Relaxed structures from a DFT study of Ti in place of Zn at the 180° domain wall on (21-30) in wurtzite ZnO

They can include metastable forms and reference structures, such as a clean host or a free molecule. Learned potentials proposed many of the starting structures, and made any amorphous part.

The defect with the wall at one place (O108TiZn107, charge +2), relaxed in r2SCAN+rVV10:
216
Lattice="10.3901 0 0 0 8.5351 0 -0.0003 3.0373 28.6637" pbc="T T T"
O 2.818 0.243 0.378
O 8.017 0.243 0.387
Zn 4.844 0.252 0.412
Zn 10.042 0.251 0.414
O 0.224 2.062 0.745
O 5.418 2.062 0.747
Zn 7.444 2.049 0.775
Zn 2.251 2.051 0.769
O 2.819 5.737 1.455
Zn 4.843 5.737 1.485
O 8.018 5.738 1.461
Zn 10.04 5.736 1.485
O 0.25 7.559 1.788
Zn 2.223 7.56 1.794
O 5.443 7.56 1.788
Zn 7.416 7.558 1.798
O 2.847 2.685 2.498
Zn 4.818 2.682 2.507
O 8.044 2.685 2.502
Zn 10.014 2.681 2.506
O 0.252 4.505 2.852
Zn 2.224 4.513 2.856
O 5.447 4.506 2.852
Zn 7.418 4.512 2.858
O 2.849 8.173 3.549
Zn 4.819 8.173 3.563
O 8.044 8.174 3.552
Zn 10.015 8.172 3.563
O 0.253 1.463 3.908
Zn 2.224 1.463 3.917
O 5.448 1.463 3.909
Zn 7.419 1.463 3.918
O 2.851 5.121 4.612
Zn 4.821 5.119 4.619
O 8.047 5.122 4.613
Zn 10.017 5.118 4.618
O 0.255 6.947 4.959
O 5.449 6.948 4.959
Zn 2.228 6.952 4.96
Zn 7.422 6.951 4.96
O 2.852 2.073 5.675
Zn 4.825 2.07 5.673
O 8.048 2.073 5.674
Zn 10.021 2.069 5.672
O 0.254 3.899 6.021
Zn 2.224 3.902 6.014
O 5.449 3.9 6.021
Zn 7.419 3.902 6.013
O 2.85 7.558 6.726
Zn 4.821 7.558 6.715
O 8.046 7.558 6.724
Zn 10.017 7.557 6.715
O 0.252 0.847 7.083
Zn 2.222 0.848 7.07
O 5.446 0.848 7.083
Zn 7.417 0.848 7.068
O 2.849 4.516 7.782
Zn 4.82 4.509 7.775
O 8.045 4.516 7.78
Zn 10.016 4.508 7.775
O 0.251 6.335 8.134
Zn 2.222 6.34 8.128
O 5.444 6.336 8.134
Zn 7.415 6.339 8.123
O 2.846 1.462 8.847
Zn 4.818 1.462 8.836
O 8.042 1.462 8.842
Zn 10.015 1.462 8.837
Zn 2.248 3.285 9.15
Zn 7.439 3.283 9.143
O 0.224 3.284 9.177
O 5.417 3.284 9.176
O 2.82 6.958 9.891
Zn 4.846 6.972 9.862
O 8.018 6.96 9.883
Zn 10.043 6.972 9.86
Zn 2.25 8.77 10.222
Zn 7.442 8.769 10.214
O 0.224 8.778 10.253
O 5.416 8.779 10.251
Zn 0.253 3.908 11.016
O 2.281 3.896 11.039
Zn 5.447 3.91 11.016
O 7.477 3.896 11.029
Zn 2.855 5.702 11.378
O 4.883 5.719 11.398
Zn 8.046 5.702 11.365
O 10.077 5.717 11.398
Zn 0.267 9.393 12.093
O 2.293 9.389 12.111
Zn 5.463 9.396 12.092
O 7.491 9.389 12.099
Zn 2.905 2.672 12.396
O 4.876 2.684 12.444
Zn 8.097 2.672 12.386
O 10.071 2.682 12.445
Zn 0.322 6.343 13.1
Zn 5.517 6.346 13.105
O 7.488 6.341 13.144
O 2.289 6.339 13.161
Zn 8.116 8.166 13.45
Zn 2.924 8.167 13.463
O 4.893 8.166 13.51
O 10.089 8.162 13.515
Zn 0.357 3.294 14.156
O 2.319 3.294 14.212
Zn 5.54 3.298 14.165
O 7.509 3.293 14.193
Zn 2.961 5.116 14.513
Zn 8.139 5.113 14.497
O 4.924 5.125 14.563
O 10.112 5.113 14.569
Zn 0.363 8.79 15.221
Zn 5.561 8.784 15.226
O 2.327 8.777 15.275
O 7.531 8.778 15.255
Zn 8.154 2.069 15.549
Zn 2.977 2.065 15.565
O 4.942 2.078 15.614
O 10.13 2.088 15.618
Zn 0.408 5.781 16.22
O 2.352 5.728 16.334
Zn 5.591 5.741 16.273
O 7.571 5.731 16.306
Zn 3.006 7.564 16.632
Zn 8.174 7.568 16.621
O 4.968 7.559 16.672
O 10.151 7.559 16.682
Zn 0.417 2.629 17.324
Zn 5.604 2.673 17.339
O 2.366 2.686 17.381
O 7.587 2.681 17.36
Zn 3.055 4.485 17.635
O 4.991 4.517 17.731
Zn 8.131 4.504 17.67
O 10.216 4.549 17.831
Zn 0.427 8.218 18.368
O 2.376 8.157 18.43
Zn 5.615 8.173 18.401
O 7.597 8.165 18.42
Zn 3.034 9.992 18.758
O 4.996 9.999 18.772
Zn 8.189 9.999 18.761
O 10.173 10.009 18.785
Ti 0.408 5.126 19.473
O 2.247 5.118 19.471
Zn 5.643 5.122 19.471
O 7.641 5.116 19.468
O 10.223 6.844 19.805
O 5 6.939 19.824
Zn 3.062 7.005 19.838
Zn 8.139 6.971 19.835
Zn 0.437 10.559 20.54
O 2.385 10.614 20.517
Zn 5.613 10.599 20.537
O 7.596 10.606 20.527
O 10.218 3.978 20.786
Zn 3.06 3.858 20.934
O 4.996 3.912 20.865
Zn 8.135 3.887 20.911
O 2.366 7.549 21.564
Zn 5.605 7.564 21.614
O 7.587 7.556 21.581
Zn 0.419 7.595 21.673
O 4.972 9.389 21.925
O 10.152 9.4 21.92
Zn 3.009 9.384 21.96
Zn 8.171 9.391 21.975
O 2.355 4.514 22.608
O 7.572 4.509 22.634
Zn 0.41 4.532 22.739
Zn 5.592 4.516 22.674
Zn 2.998 6.341 23.022
O 4.959 6.34 22.981
Zn 8.164 6.341 23.036
O 10.14 6.339 22.97
Zn 0.372 9.993 23.742
O 2.337 9.993 23.676
Zn 5.558 9.995 23.733
O 7.53 9.992 23.698
O 4.931 3.293 24.027
O 10.118 3.285 24.017
Zn 2.968 3.281 24.068
Zn 8.145 3.279 24.085
O 2.314 6.941 24.731
O 7.513 6.943 24.751
Zn 0.349 6.952 24.794
Zn 5.544 6.952 24.788
Zn 2.941 8.767 25.126
O 4.906 8.774 25.095
Zn 8.132 8.768 25.14
O 10.101 8.771 25.091
Zn 0.322 3.893 25.845
O 2.29 3.899 25.777
Zn 5.517 3.899 25.839
O 7.488 3.9 25.796
O 4.886 5.724 26.147
O 10.082 5.718 26.141
Zn 2.918 5.721 26.187
Zn 8.111 5.72 26.199
O 2.275 9.378 26.848
Zn 0.304 9.386 26.905
Zn 5.496 9.389 26.902
O 7.469 9.378 26.86
Zn 2.864 11.202 27.198
O 4.889 11.209 27.189
Zn 8.053 11.2 27.21
O 10.082 11.205 27.188
O 2.283 6.342 27.897
O 7.48 6.342 27.908
Zn 0.256 6.357 27.923
Zn 5.451 6.358 27.925
Zn 2.849 8.152 28.275
O 4.877 8.165 28.262
Zn 8.042 8.151 28.284
O 10.072 8.162 28.261

The defect with the wall at one place (O108TiZn107, charge +2), relaxed in r2SCAN+rVV10:
216
Lattice="10.3901 0 0 0 8.5351 0 -0.0003 3.0373 28.6637" pbc="T T T"
O 2.909 0.244 0.393
O 8.105 0.244 0.403
Zn 4.938 0.257 0.38
Zn 10.133 0.256 0.38
Zn 2.339 2.05 0.73
Zn 7.531 2.05 0.742
O 0.308 2.065 0.762
O 5.503 2.066 0.762
O 2.895 5.736 1.464
Zn 4.923 5.743 1.456
O 8.093 5.737 1.476
Zn 10.119 5.741 1.457
Zn 2.289 7.555 1.75
O 0.315 7.565 1.81
O 5.509 7.567 1.808
Zn 7.481 7.555 1.76
O 2.898 2.688 2.508
Zn 4.868 2.693 2.469
O 8.096 2.687 2.525
Zn 10.064 2.69 2.465
Zn 2.269 4.514 2.814
Zn 7.462 4.515 2.827
O 0.296 4.509 2.879
O 5.493 4.514 2.874
Zn 4.845 8.18 3.529
Zn 10.029 8.176 3.521
O 2.877 8.175 3.558
O 8.066 8.176 3.576
O 0.273 1.461 3.933
Zn 2.247 1.46 3.861
O 5.461 1.472 3.927
Zn 7.425 1.463 3.877
O 2.855 5.125 4.62
Zn 4.825 5.131 4.59
O 8.058 5.124 4.64
Zn 10.023 5.136 4.586
Zn 7.409 6.948 4.93
Zn 2.233 6.952 4.915
O 0.256 6.97 4.982
O 5.444 6.96 4.979
Zn 4.796 2.087 5.638
Zn 9.978 2.128 5.585
O 2.815 2.077 5.672
O 8.033 2.076 5.698
O 0.236 3.906 6.047
Zn 2.213 3.915 5.987
O 5.418 3.907 6.036
Zn 7.38 3.912 5.997
Zn 9.969 7.51 6.689
O 2.799 7.562 6.726
Zn 4.782 7.554 6.704
O 8.02 7.568 6.747
Zn 7.332 0.832 7.001
Zn 2.255 0.851 7.036
O 5.395 0.863 7.096
O 0.17 0.897 7.196
Zn 9.959 4.565 7.734
O 2.789 4.511 7.786
Zn 4.772 4.519 7.768
O 8.01 4.504 7.796
Zn 2.199 6.346 8.127
O 5.39 6.345 8.139
Zn 7.352 6.339 8.125
O 0.213 6.355 8.151
O 2.746 1.462 8.835
Zn 4.744 1.468 8.837
O 8.139 1.465 8.837
Ti 9.978 1.473 8.84
O 0.163 3.191 9.171
Zn 2.248 3.317 9.202
O 5.387 3.285 9.191
Zn 7.325 3.35 9.205
Zn 4.774 6.945 9.904
Zn 9.949 6.906 9.907
O 2.79 6.952 9.894
O 8.001 6.96 9.884
O 5.39 8.794 10.233
O 0.167 8.86 10.153
Zn 7.326 8.74 10.302
Zn 2.252 8.769 10.278
O 2.799 3.902 10.949
O 8.019 3.896 10.932
Zn 4.781 3.91 10.981
Zn 9.966 3.941 11.041
O 0.233 5.747 11.289
Zn 2.215 5.738 11.343
O 5.413 5.736 11.294
Zn 7.376 5.731 11.328
O 2.813 9.39 12.002
Zn 4.794 9.397 12.042
O 8.029 9.396 11.977
Zn 9.974 9.415 12.108
O 0.245 2.686 12.339
O 5.426 2.687 12.35
Zn 2.222 2.688 12.405
Zn 7.387 2.688 12.391
O 8.048 6.34 13.044
O 2.855 6.339 13.066
Zn 4.827 6.341 13.101
Zn 10.013 6.34 13.11
O 0.266 8.167 13.386
O 5.453 8.175 13.397
Zn 7.416 8.164 13.437
Zn 2.24 8.161 13.454
O 2.871 3.29 14.12
O 8.07 3.288 14.1
Zn 4.84 3.298 14.157
Zn 10.035 3.299 14.164
O 0.283 5.119 14.46
Zn 2.253 5.115 14.509
O 5.478 5.121 14.464
Zn 7.443 5.115 14.496
O 8.093 8.781 15.146
O 2.896 8.782 15.165
Zn 4.867 8.781 15.209
Zn 10.062 8.775 15.214
O 0.302 2.065 15.511
O 5.498 2.071 15.516
Zn 2.273 2.068 15.569
Zn 7.467 2.068 15.557
O 2.916 5.726 16.23
O 8.109 5.726 16.217
Zn 4.889 5.736 16.272
Zn 10.081 5.734 16.274
Zn 2.331 7.548 16.58
Zn 7.521 7.55 16.568
O 0.302 7.552 16.558
O 5.495 7.556 16.559
O 2.904 2.689 17.278
Zn 4.934 2.705 17.294
O 8.101 2.69 17.267
Zn 10.129 2.704 17.293
O 0.312 4.51 17.631
O 5.507 4.512 17.632
Zn 7.535 4.5 17.645
Zn 2.342 4.499 17.653
Zn 0.342 8.172 18.447
O 2.366 8.163 18.42
Zn 5.54 8.172 18.445
O 7.566 8.163 18.411
Zn 2.941 9.969 18.808
O 4.966 9.981 18.78
Zn 8.133 9.971 18.802
O 10.159 9.982 18.778
Zn 0.344 5.122 19.518
O 2.366 5.123 19.493
Zn 5.541 5.122 19.518
O 7.564 5.123 19.488
Zn 2.969 6.944 19.831
O 4.941 6.945 19.821
Zn 8.162 6.945 19.826
O 10.134 6.944 19.821
Zn 0.37 10.602 20.538
O 2.341 10.606 20.535
Zn 5.567 10.602 20.539
O 7.537 10.605 20.531
Zn 2.967 3.897 20.89
O 4.938 3.891 20.884
Zn 8.161 3.898 20.888
O 10.132 3.89 20.884
Zn 0.37 7.558 21.595
O 2.34 7.559 21.583
Zn 5.566 7.559 21.595
O 7.536 7.559 21.581
Zn 2.966 9.383 21.949
O 4.937 9.383 21.94
Zn 8.161 9.383 21.948
O 10.131 9.383 21.94
Zn 0.368 4.504 22.65
O 2.337 4.507 22.644
Zn 5.564 4.505 22.65
O 7.533 4.507 22.643
Zn 2.963 6.336 22.99
O 4.935 6.333 22.99
Zn 8.157 6.337 22.991
O 10.129 6.333 22.989
Zn 0.365 9.99 23.703
O 2.337 9.994 23.705
Zn 5.56 9.991 23.703
O 7.532 9.994 23.705
Zn 2.966 3.287 24.042
Zn 8.161 3.288 24.044
O 4.936 3.285 24.05
O 10.13 3.284 24.051
Zn 0.368 6.943 24.745
Zn 5.564 6.944 24.745
O 2.339 6.943 24.754
O 7.534 6.944 24.755
Zn 2.969 8.768 25.097
O 4.938 8.768 25.112
Zn 8.164 8.769 25.099
O 10.133 8.767 25.113
Zn 0.369 3.894 25.804
O 2.34 3.901 25.809
Zn 5.565 3.895 25.804
O 7.536 3.902 25.811
Zn 2.97 5.724 26.152
O 4.94 5.722 26.163
Zn 8.164 5.725 26.156
O 10.134 5.72 26.162
Zn 0.37 9.383 26.865
O 2.342 9.382 26.87
Zn 5.567 9.383 26.865
O 7.539 9.382 26.875
Zn 2.945 11.204 27.171
O 4.968 11.204 27.204
Zn 8.136 11.206 27.178
O 10.16 11.204 27.205
O 2.366 6.346 27.911
O 7.565 6.344 27.919
Zn 0.341 6.358 27.888
Zn 5.539 6.357 27.89
Zn 2.943 8.154 28.242
O 4.968 8.164 28.279
Zn 8.134 8.156 28.25
O 10.161 8.164 28.281

The defect with the wall at one place (O108TiZn107, charge +2), relaxed in r2SCAN+rVV10:
216
Lattice="10.3901 0 0 0 8.5351 0 -0.0003 3.0373 28.6637" pbc="T T T"
O 2.859 0.247 0.39
Zn 4.886 0.25 0.393
O 8.056 0.247 0.391
Zn 10.083 0.249 0.394
O 0.264 2.058 0.75
Zn 2.291 2.054 0.754
O 5.458 2.058 0.751
Zn 7.485 2.053 0.754
O 2.862 5.74 1.463
Zn 4.888 5.737 1.466
O 8.059 5.74 1.463
Zn 10.084 5.736 1.466
O 0.288 7.559 1.793
Zn 2.261 7.56 1.779
O 5.483 7.56 1.792
Zn 7.455 7.56 1.777
O 2.885 2.687 2.505
Zn 4.855 2.683 2.487
O 8.081 2.687 2.503
Zn 10.051 2.681 2.487
Zn 2.261 4.513 2.838
Zn 7.455 4.513 2.835
O 0.29 4.505 2.857
O 5.484 4.506 2.856
Zn 4.853 8.175 3.542
Zn 10.049 8.173 3.542
O 2.884 8.175 3.557
O 8.08 8.175 3.554
O 0.287 1.463 3.913
Zn 2.257 1.464 3.897
O 5.481 1.464 3.913
Zn 7.451 1.463 3.892
O 2.883 5.123 4.618
Zn 4.852 5.122 4.598
O 8.079 5.123 4.612
Zn 10.048 5.119 4.598
Zn 7.452 6.95 4.935
Zn 2.257 6.952 4.94
O 0.285 6.947 4.963
O 5.48 6.95 4.961
O 2.88 2.075 5.679
Zn 4.851 2.073 5.652
O 8.076 2.075 5.672
Zn 10.047 2.07 5.651
O 0.282 3.899 6.026
Zn 2.252 3.903 5.993
O 5.474 3.902 6.025
Zn 7.442 3.901 5.984
O 2.874 7.558 6.73
Zn 4.844 7.561 6.693
O 8.073 7.558 6.722
Zn 10.042 7.558 6.695
Zn 2.248 0.847 7.048
Zn 7.435 0.844 7.034
O 0.279 0.847 7.085
O 5.467 0.85 7.086
O 2.869 4.516 7.788
Zn 4.84 4.514 7.758
O 8.069 4.519 7.771
Zn 10.035 4.517 7.752
O 0.275 6.338 8.144
Zn 2.246 6.341 8.112
O 5.463 6.341 8.135
Zn 7.43 6.338 8.094
Zn 4.841 1.467 8.821
O 8.061 1.459 8.829
Zn 10.026 1.465 8.808
O 2.867 1.461 8.852
Zn 2.266 3.279 9.125
Zn 7.457 3.278 9.104
O 0.237 3.284 9.185
O 5.44 3.29 9.18
Zn 4.872 6.985 9.848
Zn 10.049 6.991 9.84
O 2.842 6.955 9.896
O 8.037 6.955 9.873
Zn 2.27 8.762 10.204
Zn 7.46 8.765 10.182
O 0.234 8.8 10.261
O 5.442 8.791 10.257
O 2.295 3.893 11.048
Zn 5.502 3.924 11.002
O 7.548 3.889 11.011
Zn 0.288 3.974 10.963
Zn 2.913 5.697 11.37
O 4.934 5.725 11.393
Zn 8.06 5.714 11.355
O 10.099 5.737 11.413
Zn 0.302 9.353 12.09
O 2.311 9.389 12.114
Zn 5.522 9.391 12.095
O 7.569 9.381 12.082
Zn 2.993 2.641 12.323
O 4.932 2.694 12.447
Zn 8.076 2.667 12.372
O 10.163 2.73 12.552
O 2.327 6.328 13.149
Zn 5.556 6.349 13.113
O 7.538 6.333 13.141
Zn 0.378 6.398 13.08
Zn 2.98 8.165 13.471
O 4.944 8.172 13.501
Zn 8.132 8.165 13.479
O 10.118 8.177 13.526
Ti 0.37 3.304 14.197
O 2.206 3.292 14.191
Zn 5.601 3.299 14.189
O 7.597 3.285 14.18
O 10.184 5.019 14.529
O 4.959 5.114 14.544
Zn 8.1 5.137 14.551
Zn 3.022 5.171 14.557
O 2.353 8.784 15.241
Zn 0.407 8.736 15.272
Zn 5.579 8.772 15.264
O 7.56 8.776 15.251
O 10.187 2.155 15.508
O 4.966 2.087 15.586
Zn 8.099 2.059 15.625
Zn 3.028 2.031 15.651
O 2.342 5.721 16.287
Zn 5.581 5.734 16.332
O 7.563 5.726 16.3
Zn 0.396 5.768 16.395
O 10.129 7.572 16.648
Zn 2.987 7.555 16.68
O 4.95 7.559 16.65
Zn 8.148 7.561 16.695
O 2.341 2.685 17.333
Zn 5.575 2.687 17.395
O 7.556 2.679 17.356
Zn 0.396 2.706 17.465
Zn 2.985 4.513 17.742
O 4.947 4.512 17.703
O 10.126 4.512 17.695
Zn 8.149 4.512 17.755
O 2.33 8.166 18.399
O 7.523 8.165 18.419
Zn 0.366 8.166 18.464
Zn 5.552 8.166 18.452
O 10.113 9.992 18.745
Zn 2.963 9.989 18.797
O 4.927 9.999 18.754
Zn 8.138 9.987 18.812
Zn 0.349 5.122 19.518
O 2.316 5.117 19.454
Zn 5.544 5.122 19.509
O 7.515 5.119 19.473
O 4.91 6.947 19.819
O 10.105 6.944 19.816
Zn 2.943 6.945 19.851
Zn 8.132 6.946 19.864
O 2.304 10.604 20.511
O 7.503 10.605 20.529
Zn 0.337 10.598 20.565
Zn 5.532 10.604 20.559
Zn 2.933 3.897 20.902
O 4.901 3.896 20.87
Zn 8.125 3.896 20.913
O 10.097 3.889 20.866
Zn 0.329 7.552 21.615
O 2.298 7.557 21.575
Zn 5.522 7.556 21.613
O 7.492 7.557 21.587
O 4.892 9.384 21.93
O 10.087 9.378 21.929
Zn 2.923 9.384 21.957
Zn 8.115 9.383 21.969
O 2.292 4.508 22.629
O 7.487 4.508 22.639
Zn 0.322 4.502 22.661
Zn 5.516 4.506 22.661
Zn 2.918 6.335 23.01
O 4.887 6.332 22.987
Zn 8.112 6.334 23.018
O 10.083 6.328 22.986
Zn 0.317 9.989 23.719
O 2.288 9.993 23.692
Zn 5.51 9.991 23.719
O 7.482 9.994 23.701
O 4.884 3.285 24.04
O 10.08 3.282 24.039
Zn 2.915 3.287 24.056
Zn 8.11 3.286 24.062
O 2.287 6.943 24.748
Zn 0.317 6.941 24.765
Zn 5.511 6.943 24.766
O 7.481 6.944 24.754
Zn 2.915 8.769 25.114
O 4.883 8.768 25.102
Zn 8.11 8.768 25.119
O 10.079 8.766 25.102
Zn 0.313 3.892 25.818
O 2.284 3.9 25.799
Zn 5.507 3.894 25.819
O 7.479 3.901 25.804
Zn 2.912 5.724 26.173
O 4.883 5.72 26.157
Zn 8.108 5.723 26.176
O 10.078 5.718 26.156
Zn 0.313 9.381 26.88
O 2.285 9.382 26.864
Zn 5.507 9.382 26.88
O 7.48 9.383 26.868
Zn 2.88 11.206 27.191
O 4.905 11.202 27.194
Zn 8.075 11.205 27.193
O 10.101 11.201 27.194
O 2.311 6.348 27.91
O 7.505 6.348 27.911
Zn 0.283 6.351 27.906
Zn 5.477 6.353 27.906
Zn 2.881 8.158 28.263
O 4.908 8.16 28.268
Zn 8.077 8.157 28.264
O 10.104 8.159 28.268

The defect with the wall at one place (O108TiZn107, charge +2), relaxed in r2SCAN+rVV10:
216
Lattice="10.3901 0 0 0 8.5351 0 -0.0003 3.0373 28.6637" pbc="T T T"
O 2.865 0.247 0.391
Zn 4.893 0.249 0.394
O 8.062 0.247 0.392
Zn 10.089 0.248 0.394
O 0.27 2.058 0.748
O 5.465 2.058 0.749
Zn 2.298 2.056 0.752
Zn 7.492 2.055 0.753
O 2.87 5.74 1.466
Zn 4.896 5.737 1.467
O 8.066 5.74 1.466
Zn 10.092 5.736 1.467
O 0.296 7.559 1.794
Zn 2.269 7.561 1.78
O 5.491 7.56 1.794
Zn 7.463 7.56 1.779
O 2.893 2.689 2.503
Zn 4.864 2.685 2.485
O 8.089 2.689 2.501
Zn 10.06 2.684 2.484
Zn 2.27 4.515 2.842
Zn 7.464 4.514 2.841
O 0.298 4.506 2.859
O 5.493 4.508 2.859
Zn 4.863 8.174 3.544
Zn 10.058 8.172 3.544
O 2.893 8.176 3.559
O 8.089 8.176 3.557
O 0.297 1.463 3.908
Zn 2.267 1.465 3.893
O 5.491 1.465 3.908
Zn 7.461 1.465 3.89
O 2.894 5.125 4.622
Zn 4.863 5.123 4.602
O 8.089 5.124 4.62
Zn 10.059 5.121 4.601
Zn 2.268 6.954 4.943
Zn 7.463 6.952 4.939
O 0.296 6.949 4.966
O 5.491 6.951 4.966
Zn 4.862 2.075 5.645
Zn 10.058 2.072 5.644
O 2.892 2.078 5.673
O 8.088 2.078 5.668
O 0.295 3.898 6.029
Zn 2.266 3.904 6.002
O 5.488 3.902 6.028
Zn 7.458 3.903 5.998
O 2.887 7.563 6.733
Zn 4.859 7.561 6.702
O 8.085 7.561 6.727
Zn 10.056 7.558 6.703
Zn 2.26 0.855 7.045
Zn 7.449 0.851 7.034
O 0.29 0.852 7.079
O 5.481 0.855 7.079
Zn 10.05 4.518 7.75
O 2.88 4.513 7.795
Zn 4.85 4.517 7.754
O 8.082 4.511 7.789
O 0.285 6.34 8.149
Zn 2.255 6.34 8.103
O 5.473 6.341 8.143
Zn 7.44 6.336 8.089
O 2.876 1.469 8.844
Zn 4.847 1.465 8.809
O 8.071 1.47 8.828
Zn 10.037 1.466 8.798
Zn 7.433 3.285 9.144
O 0.282 3.285 9.204
Zn 2.255 3.291 9.168
O 5.471 3.293 9.199
O 8.074 6.943 9.886
O 2.868 6.953 9.909
Zn 4.843 6.959 9.877
Zn 10.04 6.969 9.87
O 0.236 8.797 10.246
Zn 2.268 8.773 10.187
O 5.444 8.78 10.234
Zn 7.46 8.76 10.161
Zn 4.872 3.945 10.904
O 8.066 3.902 10.939
Zn 10.044 3.98 10.858
O 2.842 3.907 10.962
Zn 7.468 5.727 11.246
O 0.244 5.746 11.321
Zn 2.283 5.724 11.267
O 5.454 5.741 11.307
Zn 0.278 9.363 12.07
O 2.291 9.378 12.106
Zn 5.496 9.386 12.068
O 7.548 9.377 12.064
Zn 2.949 2.611 12.389
Zn 7.97 2.663 12.387
O 4.943 2.678 12.455
O 10.179 2.726 12.557
O 7.565 6.329 13.136
Zn 0.308 6.404 13.134
Zn 5.519 6.354 13.149
O 2.313 6.33 13.165
Zn 2.959 8.151 13.462
O 4.926 8.174 13.492
Zn 8.11 8.163 13.463
O 10.096 8.193 13.518
Ti 0.355 3.302 14.188
O 2.198 3.289 14.191
Zn 5.572 3.297 14.187
O 7.572 3.285 14.183
O 10.163 5.02 14.527
O 4.942 5.113 14.549
Zn 8.081 5.138 14.545
Zn 3.002 5.176 14.55
O 2.339 8.785 15.236
O 7.544 8.775 15.242
Zn 0.392 8.743 15.265
Zn 5.564 8.775 15.257
O 10.173 2.156 15.506
O 4.952 2.086 15.592
Zn 8.086 2.054 15.624
Zn 3.017 2.025 15.661
O 2.331 5.717 16.289
Zn 5.569 5.735 16.338
O 7.55 5.723 16.3
Zn 0.386 5.767 16.398
O 4.938 7.56 16.644
O 10.119 7.572 16.64
Zn 2.974 7.554 16.674
Zn 8.137 7.561 16.684
O 2.329 2.684 17.338
Zn 5.567 2.686 17.398
O 7.548 2.677 17.355
Zn 0.384 2.706 17.46
Zn 2.976 4.512 17.743
O 4.937 4.51 17.706
O 10.116 4.511 17.696
Zn 8.139 4.512 17.753
O 2.321 8.165 18.395
Zn 5.544 8.166 18.446
O 7.515 8.163 18.413
Zn 0.357 8.165 18.458
O 10.106 9.991 18.743
Zn 2.954 9.986 18.799
O 4.92 9.997 18.755
Zn 8.131 9.984 18.81
Zn 0.343 5.121 19.518
O 2.309 5.117 19.456
Zn 5.538 5.122 19.51
O 7.508 5.117 19.473
Zn 2.937 6.946 19.848
O 4.905 6.947 19.815
O 10.099 6.944 19.812
Zn 8.126 6.946 19.859
O 2.3 10.603 20.512
O 7.499 10.603 20.527
Zn 0.332 10.596 20.563
Zn 5.527 10.602 20.559
Zn 2.928 3.896 20.902
O 4.897 3.894 20.871
Zn 8.121 3.895 20.913
O 10.092 3.888 20.866
Zn 0.326 7.551 21.612
O 2.295 7.556 21.573
Zn 5.519 7.556 21.61
O 7.49 7.556 21.584
O 4.89 9.382 21.931
O 10.084 9.377 21.928
Zn 2.92 9.383 21.958
Zn 8.112 9.382 21.968
O 2.29 4.507 22.629
O 7.485 4.507 22.639
Zn 0.321 4.501 22.66
Zn 5.514 4.505 22.661
Zn 2.917 6.334 23.008
O 4.887 6.332 22.985
Zn 8.111 6.334 23.015
O 10.082 6.328 22.983
Zn 0.316 9.988 23.719
O 2.287 9.992 23.693
Zn 5.51 9.99 23.719
O 7.482 9.993 23.701
O 4.884 3.284 24.041
O 10.08 3.281 24.039
Zn 2.916 3.286 24.056
Zn 8.111 3.285 24.062
O 2.288 6.943 24.746
Zn 0.318 6.941 24.763
Zn 5.512 6.943 24.764
O 7.482 6.943 24.752
Zn 2.916 8.768 25.115
O 4.885 8.767 25.103
Zn 8.111 8.768 25.12
O 10.081 8.765 25.102
Zn 0.315 3.892 25.818
O 2.286 3.9 25.8
Zn 5.509 3.893 25.819
O 7.481 3.9 25.804
Zn 2.915 5.724 26.171
O 4.885 5.719 26.155
Zn 8.11 5.723 26.174
O 10.081 5.718 26.154
Zn 0.316 9.381 26.88
O 2.288 9.382 26.865
Zn 5.51 9.382 26.88
O 7.483 9.382 26.869
Zn 2.883 11.206 27.192
O 4.908 11.202 27.195
Zn 8.079 11.206 27.194
O 10.104 11.201 27.194
O 2.314 6.349 27.908
O 7.509 6.349 27.91
Zn 0.287 6.352 27.903
Zn 5.481 6.352 27.904
Zn 2.886 8.158 28.265
O 4.913 8.16 28.269
Zn 8.081 8.158 28.267
O 10.108 8.159 28.268
